Relaxed crystal structures

Ta2O5 (C2), relaxed in r2SCAN:
{"group": "C2", "cell": {"a": 6.028, "b": 5.129, "c": 5.768, "beta": 118.21}, "sites": [["Ta", "4c", 0.1906, 0, 0.7938], ["O", "2a", 0, 0.7608, 0], ["O", "4c", 0.0751, 0.3295, 0.8522], ["O", "4c", 0.1751, 0.9763, 0.4597]]}

BiTa7O19 (P-6c2), relaxed in r2SCAN:
{"group": "P-6c2", "cell": {"a": 6.226, "c": 20.055}, "sites": [["Bi", "2a", 0, 0, 0], ["Ta", "2c", "1/3", "2/3", 0], ["Ta", "12l", 0.0266, 0.3341, 0.1564], ["O", "4g", 0, 0, 0.134], ["O", "4h", "1/3", "2/3", 0.1669], ["O", "6k", 0.0437, 0.2922, 0.25], ["O", "12l", 0.0991, 0.3832, 0.0571], ["O", "12l", 0.4209, 0.0875, 0.6537]]}
